Relaxed structures from a DFT study of B at the coincidence interface of Ir(111) with Ti(0001)

They can include metastable forms and reference structures, such as a clean host or a free molecule. Learned potentials proposed many of the starting structures, and made any amorphous part.

A periodic cell (BIr96Ti52), relaxed in r2SCAN with the first 29 atoms held:
149
Lattice="10.8748 0 0 -5.4374 9.4178 0 -5.4374 3.1393 22.3239" pbc="T T T"
Ti -0.002 6.284 19.04
Ti -1.006 3.312 19.089
Ti 2.098 4.224 19.104
Ti -5.723 4.814 19.077
Ti -2.835 5.494 19.104
Ti 3.073 6.9 19.089
Ti -4.778 7.693 19.085
Ti -2.073 8.639 19.089
Ti 0.731 9.132 19.104
Ti -7.268 9.715 19.085
Ti -4.272 10.86 19.085
Ti -1.306 11.481 19.077
Ti -9.289 11.973 19.077
Ir 2.733 3.051 21.202
Ir 5.435 3.144 21.175
Ir -2.685 3.217 21.197
Ir 0.084 3.154 21.236
Ir -4.169 5.532 21.202
Ir -1.327 5.504 21.198
Ir 1.336 5.526 21.198
Ir 3.996 5.493 21.197
Ir -2.755 7.774 21.236
Ir -0.015 7.821 21.198
Ir 2.666 7.923 21.236
Ir -1.316 10.141 21.197
Ir 1.43 10.268 21.202
Ir -5.53 7.881 21.323
Ir -4.059 10.115 21.323
Ir -6.73 10.272 21.323
Ir -0.021 1.564 1.169
Ir 2.699 1.582 1.17
Ir 5.457 1.574 1.17
Ir 8.158 1.556 1.17
Ir -1.404 3.921 1.197
Ir 1.317 3.915 1.196
Ir 4.065 3.91 1.171
Ir 6.784 3.948 1.17
Ir -2.713 6.326 1.196
Ir -0.001 6.284 1.23
Ir 2.745 6.251 1.198
Ir 5.451 6.295 1.17
Ir 1.391 8.61 1.195
Ir 4.095 8.627 1.17
Ir -4.079 8.66 1.17
Ir -1.348 8.678 1.197
Ir 1.354 0.796 3.381
Ir 4.08 0.804 3.395
Ir 6.797 0.786 3.394
Ir 9.51 0.783 3.381
Ir -0.019 3.137 3.391
Ir 2.714 3.144 3.395
Ir 5.436 3.143 3.398
Ir 8.14 3.138 3.395
Ir -1.37 5.499 3.401
Ir 1.361 5.489 3.401
Ir 4.088 5.489 3.395
Ir 6.796 5.502 3.394
Ir 2.732 7.84 3.392
Ir -2.716 7.872 3.392
Ir 0.005 7.859 3.401
Ir 5.443 7.854 3.381
Ir 1.357 2.341 5.597
Ir -1.365 2.359 5.603
Ir 4.08 2.352 5.616
Ir 6.799 2.365 5.616
Ir -2.739 4.726 5.607
Ir -0.011 4.701 5.594
Ir 2.714 4.691 5.608
Ir 5.428 4.712 5.616
Ir -4.095 7.076 5.597
Ir -1.368 7.08 5.594
Ir 1.372 7.067 5.595
Ir 4.079 7.063 5.603
Ir -5.439 9.422 5.601
Ir -2.718 9.426 5.603
Ir 0.018 9.432 5.608
Ir 2.733 9.431 5.597
Ir -0.002 6.282 7.742
Ir -0.024 1.573 7.823
Ir 2.732 1.571 7.831
Ir 5.453 1.582 7.834
Ir 8.15 1.586 7.831
Ir 1.339 3.892 7.805
Ir 4.075 3.908 7.834
Ir 6.779 3.938 7.834
Ir -1.392 3.95 7.8
Ir 2.712 6.244 7.8
Ir -2.741 6.316 7.805
Ir 5.427 6.272 7.831
Ir 1.399 8.637 7.805
Ir 4.089 8.616 7.823
Ir -4.067 8.658 7.823
Ir -1.325 8.652 7.799
Ir 1.336 5.439 9.984
Ir -1.4 5.545 9.986
Ir 0.059 7.862 9.984
Ir -0.095 3.12 10.084
Ir 2.674 3.082 10.126
Ir 5.436 3.144 10.137
Ir -4.112 5.564 10.124
Ir 2.782 7.783 10.082
Ir -5.421 7.883 10.124
Ir -2.693 7.944 10.083
Ir -6.779 10.175 10.125
Ir -4.116 10.205 10.126
Ir 1.433 10.199 10.123
Ir -2.744 3.225 10.157
Ir 4.018 5.436 10.155
Ir -1.277 10.186 10.154
B -0.001 6.281 11.372
Ti -2.121 1.994 12.249
Ti 0.959 3.008 12.245
Ti 4.776 6.584 12.249
Ti -3.314 7.089 12.244
Ti 2.364 8.748 12.246
Ti -2.647 10.269 12.248
Ti 3.862 3.678 12.264
Ti -4.183 4.241 12.266
Ti -1.361 4.704 12.293
Ti 2.047 5.891 12.291
Ti -0.682 8.25 12.291
Ti -5.431 9.421 12.295
Ti 0.329 10.925 12.264
Ti 0.003 6.281 14.268
Ti -3.746 2.644 14.513
Ti 2.088 4.096 14.521
Ti 5.028 4.854 14.513
Ti -2.934 5.572 14.523
Ti 0.852 9.179 14.522
Ti -1.273 11.349 14.512
Ti -0.849 3.279 14.553
Ti 3.026 7.044 14.553
Ti -4.956 7.749 14.565
Ti -2.173 8.522 14.551
Ti -7.123 9.842 14.564
Ti -4.225 10.673 14.565
Ti -1.199 5.08 16.736
Ti 1.639 5.846 16.737
Ti -0.444 7.921 16.735
Ti 0.843 2.957 16.818
Ti 3.761 3.683 16.833
Ti -4.133 4.324 16.833
Ti -6.223 6.549 16.836
Ti -3.304 7.216 16.817
Ti 2.458 8.678 16.817
Ti -2.557 10.178 16.837
Ti 0.368 10.84 16.832
Ti -7.534 11.541 16.837
Ti -5.439 9.423 16.867

A periodic cell (BIr96Ti52), relaxed in r2SCAN with the first 29 atoms held:
149
Lattice="10.8748 0 0 -5.4374 9.4178 0 -5.4374 3.1393 22.3239" pbc="T T T"
Ti -0.002 6.284 19.04
Ti -1.006 3.312 19.089
Ti 2.098 4.224 19.104
Ti -5.723 4.814 19.077
Ti -2.835 5.494 19.104
Ti 3.073 6.9 19.089
Ti -4.778 7.693 19.085
Ti -2.073 8.639 19.089
Ti 0.731 9.132 19.104
Ti -7.268 9.715 19.085
Ti -4.272 10.86 19.085
Ti -1.306 11.481 19.077
Ti -9.289 11.973 19.077
Ir 2.733 3.051 21.202
Ir 5.435 3.144 21.175
Ir -2.685 3.217 21.197
Ir 0.084 3.154 21.236
Ir -4.169 5.532 21.202
Ir -1.327 5.504 21.198
Ir 1.336 5.526 21.198
Ir 3.996 5.493 21.197
Ir -2.755 7.774 21.236
Ir -0.015 7.821 21.198
Ir 2.666 7.923 21.236
Ir -1.316 10.141 21.197
Ir 1.43 10.268 21.202
Ir -5.53 7.881 21.323
Ir -4.059 10.115 21.323
Ir -6.73 10.272 21.323
Ir -0.013 1.575 1.173
Ir 2.705 1.59 1.173
Ir 5.463 1.582 1.171
Ir 8.163 1.566 1.173
Ir -1.397 3.93 1.199
Ir 1.323 3.925 1.197
Ir 4.071 3.92 1.174
Ir 6.789 3.955 1.169
Ir -2.708 6.336 1.192
Ir 0.005 6.294 1.231
Ir 2.75 6.263 1.2
Ir 5.457 6.306 1.171
Ir 1.398 8.62 1.195
Ir 4.101 8.64 1.173
Ir -4.072 8.667 1.17
Ir -1.341 8.687 1.196
Ir 1.365 0.814 3.387
Ir 4.091 0.82 3.392
Ir 6.808 0.801 3.396
Ir 9.52 0.801 3.393
Ir -0.01 3.154 3.394
Ir 2.724 3.161 3.398
Ir 5.449 3.16 3.396
Ir 8.152 3.152 3.396
Ir -1.36 5.515 3.403
Ir 1.371 5.508 3.405
Ir 4.1 5.507 3.395
Ir 6.809 5.518 3.389
Ir -2.707 7.887 3.388
Ir 0.016 7.875 3.403
Ir 2.743 7.858 3.396
Ir 5.456 7.87 3.385
Ir -1.348 2.386 5.615
Ir 1.369 2.366 5.604
Ir 4.093 2.368 5.613
Ir 6.813 2.383 5.617
Ir -2.72 4.741 5.608
Ir 0.003 4.736 5.599
Ir 2.733 4.723 5.604
Ir 5.441 4.726 5.613
Ir -4.077 7.092 5.6
Ir -1.354 7.098 5.596
Ir 1.378 7.093 5.607
Ir 4.093 7.093 5.604
Ir -5.425 9.446 5.602
Ir -2.703 9.438 5.595
Ir 0.029 9.449 5.613
Ir 2.746 9.453 5.612
Ir -0.007 1.611 7.838
Ir 2.738 1.579 7.824
Ir 5.47 1.606 7.834
Ir 8.176 1.615 7.847
Ir 1.357 3.93 7.77
Ir 4.088 3.921 7.829
Ir -1.372 3.973 7.831
Ir 6.801 3.958 7.828
Ir -2.73 6.333 7.798
Ir 0.003 6.313 7.789
Ir 2.735 6.284 7.797
Ir 5.439 6.287 7.814
Ir -4.056 8.667 7.817
Ir -1.305 8.676 7.809
Ir 1.425 8.681 7.812
Ir 4.113 8.66 7.844
Ir 1.34 5.535 9.981
Ir 0.122 7.878 10.011
Ir 2.703 3.119 10.06
Ir 0.005 3.232 10.091
Ir -2.704 3.257 10.118
Ir 4.047 5.489 10.073
Ir -4.103 5.57 10.137
Ir -1.382 5.634 10.055
Ir 2.811 7.842 10.119
Ir -5.377 7.891 10.095
Ir -2.668 7.959 10.085
Ir -4.074 10.208 10.108
Ir -1.274 10.21 10.138
Ir 1.456 10.261 10.134
Ir 5.465 3.169 10.168
Ir -6.722 10.25 10.223
B 1.466 4.119 11.54
Ti 3.788 3.658 12.193
Ti -0.865 4.768 12.24
Ti 4.752 6.431 12.229
Ti -3.301 6.985 12.219
Ti -0.676 7.97 12.243
Ti -2.654 10.053 12.246
Ti -2.244 2.08 12.264
Ti 0.581 2.248 12.327
Ti -4.143 4.194 12.278
Ti 1.866 6.237 12.273
Ti 2.292 8.887 12.252
Ti -5.601 9.115 12.338
Ti 0.2 10.871 12.275
Ti 1.849 4.095 14.174
Ti 7.022 2.528 14.533
Ti -0.949 3.273 14.549
Ti 4.932 4.77 14.499
Ti -2.861 5.474 14.49
Ti -0.022 6.343 14.49
Ti -2.137 8.425 14.547
Ti 0.741 9.117 14.509
Ti -1.428 11.335 14.503
Ti 3.062 7.059 14.553
Ti -4.954 7.563 14.579
Ti -7.139 9.897 14.575
Ti -4.245 10.467 14.631
Ti 1.705 5.777 16.723
Ti 0.853 2.975 16.757
Ti 3.681 3.655 16.8
Ti -4.15 4.315 16.808
Ti -1.236 5.025 16.774
Ti -6.233 6.519 16.849
Ti -3.278 7.173 16.806
Ti -0.466 7.951 16.803
Ti 2.408 8.659 16.792
Ti 0.33 10.826 16.831
Ti -7.537 11.527 16.843
Ti -5.476 9.361 16.873
Ti -2.562 10.112 16.852

A periodic cell (BIr96Ti52), relaxed in r2SCAN with the first 29 atoms held:
149
Lattice="10.8748 0 0 -5.4374 9.4178 0 -5.4374 3.1393 22.3239" pbc="T T T"
Ti -0.002 6.284 19.04
Ti -1.006 3.312 19.089
Ti 2.098 4.224 19.104
Ti -5.723 4.814 19.077
Ti -2.835 5.494 19.104
Ti 3.073 6.9 19.089
Ti -4.778 7.693 19.085
Ti -2.073 8.639 19.089
Ti 0.731 9.132 19.104
Ti -7.268 9.715 19.085
Ti -4.272 10.86 19.085
Ti -1.306 11.481 19.077
Ti -9.289 11.973 19.077
Ir 2.733 3.051 21.202
Ir 5.435 3.144 21.175
Ir -2.685 3.217 21.197
Ir 0.084 3.154 21.236
Ir -4.169 5.532 21.202
Ir -1.327 5.504 21.198
Ir 1.336 5.526 21.198
Ir 3.996 5.493 21.197
Ir -2.755 7.774 21.236
Ir -0.015 7.821 21.198
Ir 2.666 7.923 21.236
Ir -1.316 10.141 21.197
Ir 1.43 10.268 21.202
Ir -5.53 7.881 21.323
Ir -4.059 10.115 21.323
Ir -6.73 10.272 21.323
Ir -0.024 1.536 1.176
Ir 5.452 1.55 1.17
Ir 8.155 1.527 1.172
Ir 2.695 1.554 1.175
Ir -1.406 3.892 1.197
Ir 1.311 3.887 1.198
Ir 4.059 3.885 1.169
Ir 6.781 3.922 1.17
Ir 2.739 6.224 1.196
Ir -2.716 6.301 1.197
Ir -0.006 6.259 1.232
Ir 5.445 6.269 1.167
Ir -4.082 8.631 1.174
Ir 1.384 8.585 1.196
Ir 4.09 8.597 1.17
Ir -1.352 8.654 1.2
Ir 6.787 0.741 3.399
Ir 9.499 0.736 3.388
Ir 1.349 0.751 3.39
Ir 4.073 0.763 3.398
Ir -0.026 3.093 3.395
Ir 2.707 3.102 3.397
Ir 5.428 3.1 3.397
Ir 8.131 3.092 3.389
Ir 1.353 5.449 3.405
Ir 4.08 5.447 3.387
Ir -1.376 5.457 3.403
Ir 6.789 5.459 3.39
Ir -2.72 7.829 3.397
Ir -0.002 7.817 3.408
Ir 2.722 7.794 3.392
Ir 5.435 7.807 3.381
Ir -1.378 2.283 5.595
Ir 1.347 2.284 5.601
Ir 4.072 2.3 5.619
Ir 6.785 2.307 5.617
Ir -0.018 4.643 5.597
Ir 2.704 4.642 5.607
Ir -2.746 4.664 5.596
Ir 5.418 4.66 5.608
Ir -4.096 7.016 5.6
Ir -1.371 7.017 5.612
Ir 1.348 7.008 5.611
Ir 4.061 7.007 5.602
Ir -5.445 9.352 5.591
Ir -2.719 9.365 5.612
Ir 0.004 9.374 5.62
Ir 2.708 9.36 5.607
Ir -0.026 1.474 7.807
Ir 2.719 1.5 7.831
Ir 8.116 1.497 7.831
Ir -1.405 3.837 7.752
Ir 1.337 3.819 7.803
Ir 4.057 3.85 7.829
Ir 6.759 3.87 7.832
Ir -2.746 6.221 7.815
Ir -0.027 6.182 7.798
Ir 2.689 6.176 7.811
Ir 5.4 6.216 7.808
Ir 4.066 8.549 7.819
Ir -4.061 8.574 7.827
Ir -1.329 8.582 7.816
Ir 1.361 8.551 7.849
Ir 5.43 1.513 7.852
Ir -0.069 3.007 9.982
Ir -1.431 5.378 10.012
Ir -2.759 3.07 10.078
Ir 5.424 3.111 10.139
Ir 1.286 5.341 10.051
Ir 4.001 5.393 10.135
Ir -4.143 5.506 10.093
Ir 0.053 7.681 10.106
Ir 2.747 7.725 10.1
Ir -5.435 7.813 10.104
Ir -2.646 7.782 10.051
Ir -6.818 10.069 10.112
Ir -4.094 10.099 10.146
Ir -1.311 10.13 10.127
Ir 2.697 3.012 10.151
Ir 1.391 10.094 10.201
B -1.344 3.857 11.542
Ti 0.969 3.274 12.154
Ti -3.763 4.398 12.242
Ti 1.982 6.07 12.241
Ti 4.791 6.628 12.219
Ti -0.587 8.589 12.222
Ti 5.789 1.752 12.259
Ti -2.222 1.923 12.303
Ti 3.901 3.846 12.283
Ti -0.882 5.934 12.303
Ti -3.458 7.455 12.258
Ti 2.393 8.781 12.325
Ti -5.489 9.571 12.276
Ti -2.66 10.48 12.271
Ti -0.968 3.665 14.155
Ti 4.151 2.068 14.524
Ti -3.781 2.788 14.544
Ti 2.051 4.272 14.487
Ti 5.163 4.987 14.492
Ti -2.865 5.843 14.512
Ti -2.132 8.634 14.519
Ti 0.837 9.443 14.55
Ti -4.333 10.868 14.511
Ti 0.214 6.601 14.579
Ti 3.093 7.066 14.566
Ti -4.957 7.932 14.573
Ti -7.081 9.958 14.614
Ti -1.21 5.1 16.721
Ti 0.787 3.058 16.763
Ti 3.777 3.76 16.81
Ti -4.109 4.421 16.832
Ti 1.732 5.9 16.808
Ti -6.187 6.619 16.834
Ti -3.264 7.283 16.827
Ti -0.461 8.089 16.78
Ti 2.428 8.723 16.791
Ti -2.586 10.262 16.815
Ti 0.381 10.93 16.85
Ti -7.469 11.661 16.782
Ti -5.42 9.475 16.888

A periodic cell (BIr96Ti52), relaxed in r2SCAN with the first 29 atoms held:
149
Lattice="10.8748 0 0 -5.4374 9.4178 0 -5.4374 3.1393 22.3239" pbc="T T T"
Ti -0.002 6.284 19.04
Ti -1.006 3.312 19.089
Ti 2.098 4.224 19.104
Ti -5.723 4.814 19.077
Ti -2.835 5.494 19.104
Ti 3.073 6.9 19.089
Ti -4.778 7.693 19.085
Ti -2.073 8.639 19.089
Ti 0.731 9.132 19.104
Ti -7.268 9.715 19.085
Ti -4.272 10.86 19.085
Ti -1.306 11.481 19.077
Ti -9.289 11.973 19.077
Ir 2.733 3.051 21.202
Ir 5.435 3.144 21.175
Ir -2.685 3.217 21.197
Ir 0.084 3.154 21.236
Ir -4.169 5.532 21.202
Ir -1.327 5.504 21.198
Ir 1.336 5.526 21.198
Ir 3.996 5.493 21.197
Ir -2.755 7.774 21.236
Ir -0.015 7.821 21.198
Ir 2.666 7.923 21.236
Ir -1.316 10.141 21.197
Ir 1.43 10.268 21.202
Ir -5.53 7.881 21.323
Ir -4.059 10.115 21.323
Ir -6.73 10.272 21.323
Ir -0.033 1.563 1.17
Ir 2.685 1.578 1.17
Ir 5.443 1.573 1.165
Ir 8.144 1.553 1.168
Ir -1.414 3.918 1.195
Ir 1.305 3.912 1.194
Ir 4.051 3.907 1.169
Ir 6.773 3.945 1.167
Ir 2.732 6.248 1.198
Ir -2.724 6.324 1.197
Ir -0.012 6.28 1.23
Ir 5.437 6.293 1.173
Ir 1.378 8.607 1.192
Ir 4.082 8.624 1.173
Ir -4.092 8.656 1.171
Ir -1.362 8.675 1.196
Ir 1.333 0.795 3.384
Ir 4.058 0.802 3.388
Ir 6.775 0.784 3.384
Ir 9.489 0.781 3.382
Ir -0.039 3.131 3.395
Ir 2.694 3.14 3.396
Ir 5.416 3.137 3.384
Ir 8.121 3.134 3.39
Ir -1.389 5.493 3.403
Ir 1.341 5.483 3.405
Ir 4.067 5.483 3.392
Ir 6.778 5.495 3.392
Ir 2.71 7.835 3.391
Ir 5.422 7.848 3.387
Ir -2.736 7.866 3.392
Ir -0.016 7.853 3.4
Ir 1.329 2.341 5.613
Ir 4.052 2.347 5.613
Ir -1.391 2.356 5.605
Ir 6.769 2.362 5.607
Ir -2.757 4.715 5.609
Ir -0.033 4.697 5.602
Ir 2.686 4.687 5.615
Ir 5.4 4.703 5.603
Ir -4.117 7.066 5.596
Ir -1.389 7.071 5.601
Ir 1.337 7.057 5.599
Ir 4.043 7.056 5.6
Ir -5.47 9.42 5.592
Ir -2.74 9.42 5.592
Ir -0.013 9.427 5.595
Ir 2.693 9.426 5.588
Ir -0.054 1.568 7.837
Ir 2.698 1.562 7.842
Ir 5.419 1.579 7.822
Ir 8.109 1.587 7.819
Ir -1.422 3.942 7.818
Ir 1.314 3.885 7.826
Ir 4.046 3.91 7.831
Ir 6.741 3.937 7.823
Ir 2.67 6.231 7.807
Ir -2.78 6.301 7.799
Ir -0.043 6.26 7.775
Ir 5.388 6.271 7.815
Ir -4.105 8.65 7.776
Ir -1.37 8.646 7.811
Ir 1.354 8.637 7.79
Ir 4.03 8.628 7.797
Ir 0.038 7.814 9.939
Ir -5.531 7.854 9.981
Ir -0.113 3.1 10.131
Ir 2.676 3.064 10.123
Ir -2.765 3.204 10.106
Ir 1.235 5.418 10.056
Ir 3.971 5.434 10.149
Ir -4.149 5.536 10.125
Ir -1.431 5.573 10.052
Ir 2.699 7.782 10.085
Ir -2.704 7.886 10.076
Ir -6.86 10.179 10.102
Ir -4.147 10.191 10.116
Ir -1.306 10.174 10.144
Ir 5.404 3.127 10.155
Ir 1.39 10.186 10.155
B -4.168 8.458 11.425
Ti 4.91 6.624 12.149
Ti 1.159 3.008 12.223
Ti -4.107 4.208 12.239
Ti 2.003 5.99 12.24
Ti -0.476 8.065 12.239
Ti -2.208 2.114 12.284
Ti 3.911 3.761 12.288
Ti -0.984 4.79 12.26
Ti -2.94 6.798 12.34
Ti 2.46 8.83 12.263
Ti -2.618 10.035 12.274
Ti 0.277 10.88 12.271
Ti -5.597 9.796 12.354
Ti 0.071 6.312 14.448
Ti -4.823 7.85 14.431
Ti -3.808 2.627 14.542
Ti -0.737 3.255 14.541
Ti 2.11 4.202 14.522
Ti 5.166 4.968 14.477
Ti 3.129 7.069 14.501
Ti 0.894 9.142 14.518
Ti -1.259 11.374 14.524
Ti -2.8 5.387 14.552
Ti -1.936 8.484 14.583
Ti -7.126 9.884 14.624
Ti -4.11 10.741 14.591
Ti 0.881 2.976 16.823
Ti 3.809 3.695 16.805
Ti -4.125 4.317 16.846
Ti -1.152 5.039 16.774
Ti 1.731 5.866 16.772
Ti -6.17 6.605 16.797
Ti -3.276 7.202 16.762
Ti -0.405 7.941 16.796
Ti 2.462 8.666 16.823
Ti -5.381 9.408 16.845
Ti -2.521 10.172 16.841
Ti 0.387 10.813 16.837
Ti -7.501 11.583 16.829

A periodic cell (BIr96Ti52), relaxed in r2SCAN with the first 29 atoms held:
149
Lattice="10.8748 0 0 -5.4374 9.4178 0 -5.4374 3.1393 22.3239" pbc="T T T"
Ti -0.002 6.284 19.04
Ti -1.006 3.312 19.089
Ti 2.098 4.224 19.104
Ti -5.723 4.814 19.077
Ti -2.835 5.494 19.104
Ti 3.073 6.9 19.089
Ti -4.778 7.693 19.085
Ti -2.073 8.639 19.089
Ti 0.731 9.132 19.104
Ti -7.268 9.715 19.085
Ti -4.272 10.86 19.085
Ti -1.306 11.481 19.077
Ti -9.289 11.973 19.077
Ir 2.733 3.051 21.202
Ir 5.435 3.144 21.175
Ir -2.685 3.217 21.197
Ir 0.084 3.154 21.236
Ir -4.169 5.532 21.202
Ir -1.327 5.504 21.198
Ir 1.336 5.526 21.198
Ir 3.996 5.493 21.197
Ir -2.755 7.774 21.236
Ir -0.015 7.821 21.198
Ir 2.666 7.923 21.236
Ir -1.316 10.141 21.197
Ir 1.43 10.268 21.202
Ir -5.53 7.881 21.323
Ir -4.059 10.115 21.323
Ir -6.73 10.272 21.323
Ir -0.019 1.56 1.173
Ir 2.697 1.576 1.172
Ir 5.456 1.568 1.171
Ir 8.158 1.551 1.171
Ir -1.402 3.916 1.197
Ir 1.317 3.911 1.194
Ir 4.065 3.905 1.17
Ir 6.784 3.943 1.17
Ir 2.744 6.247 1.197
Ir -2.713 6.324 1.193
Ir -0.001 6.28 1.229
Ir 5.45 6.29 1.171
Ir 1.39 8.605 1.194
Ir 4.094 8.623 1.171
Ir -4.078 8.654 1.171
Ir -1.349 8.674 1.196
Ir 1.353 0.789 3.39
Ir 4.077 0.796 3.395
Ir 6.796 0.776 3.398
Ir 9.508 0.773 3.387
Ir -0.019 3.129 3.392
Ir 2.712 3.136 3.394
Ir 5.435 3.136 3.397
Ir 8.14 3.129 3.391
Ir -1.369 5.491 3.399
Ir 1.36 5.482 3.401
Ir 4.087 5.482 3.394
Ir 6.795 5.493 3.389
Ir 2.731 7.833 3.393
Ir 5.441 7.844 3.386
Ir -2.718 7.864 3.39
Ir 0.005 7.852 3.399
Ir 1.353 2.334 5.608
Ir 4.077 2.336 5.611
Ir -1.364 2.351 5.6
Ir 6.8 2.353 5.607
Ir -2.736 4.717 5.599
Ir -0.009 4.7 5.603
Ir 2.714 4.686 5.605
Ir 5.427 4.703 5.611
Ir -4.092 7.067 5.596
Ir -1.372 7.071 5.591
Ir 1.362 7.055 5.601
Ir 4.072 7.053 5.61
Ir -5.442 9.409 5.603
Ir -2.724 9.408 5.605
Ir 0.01 9.416 5.609
Ir 2.728 9.413 5.608
Ir -0.017 1.559 7.823
Ir 2.731 1.557 7.834
Ir 5.452 1.564 7.823
Ir 8.156 1.576 7.82
Ir -1.393 3.943 7.798
Ir 1.338 3.882 7.79
Ir 4.083 3.888 7.812
Ir 6.783 3.923 7.811
Ir 2.711 6.237 7.801
Ir -2.752 6.304 7.795
Ir -0.007 6.277 7.778
Ir 5.421 6.259 7.825
Ir -4.076 8.64 7.839
Ir -1.332 8.642 7.813
Ir 1.385 8.627 7.81
Ir 4.085 8.605 7.833
Ir 1.301 5.437 10.047
Ir -1.383 5.563 9.969
Ir 2.703 3.048 10.138
Ir -0.1 3.101 10.066
Ir 5.471 3.114 10.135
Ir -2.725 3.211 10.121
Ir 4.044 5.42 10.079
Ir -4.112 5.546 10.103
Ir 0.079 7.796 10.051
Ir 2.734 7.8 10.09
Ir -2.697 7.902 10.122
Ir -6.769 10.161 10.126
Ir -4.116 10.185 10.109
Ir -1.265 10.16 10.124
Ir 1.445 10.184 10.094
Ir -5.446 7.84 10.2
B 2.543 4.693 11.524
Ti -1.96 2.129 12.233
Ti 1.011 3.013 12.197
Ti -4.047 4.219 12.241
Ti -1.169 4.905 12.238
Ti -2.601 10.226 12.213
Ti 4.121 3.484 12.327
Ti 1.424 6.471 12.322
Ti 4.463 6.463 12.283
Ti -3.512 7.058 12.26
Ti -0.818 8.05 12.296
Ti 2.596 8.911 12.271
Ti -5.387 9.399 12.318
Ti 0.395 10.793 12.264
Ti 2.21 4.344 14.293
Ti -3.745 2.608 14.487
Ti -0.809 3.392 14.523
Ti 5.2 4.836 14.55
Ti -2.867 5.52 14.508
Ti -0.119 6.282 14.535
Ti -2.254 8.522 14.545
Ti 0.833 9.088 14.503
Ti -4.163 10.743 14.543
Ti -1.274 11.259 14.549
Ti 2.956 7.142 14.572
Ti -5.03 7.737 14.571
Ti -7.104 9.937 14.581
Ti 0.897 3.043 16.742
Ti 3.737 3.689 16.787
Ti -4.114 4.318 16.849
Ti -1.247 5.044 16.809
Ti 1.695 5.847 16.755
Ti -6.236 6.561 16.827
Ti -3.295 7.182 16.798
Ti -0.475 8.006 16.775
Ti 2.441 8.698 16.825
Ti -2.565 10.154 16.846
Ti 0.402 10.849 16.829
Ti -7.502 11.576 16.83
Ti -5.422 9.443 16.857
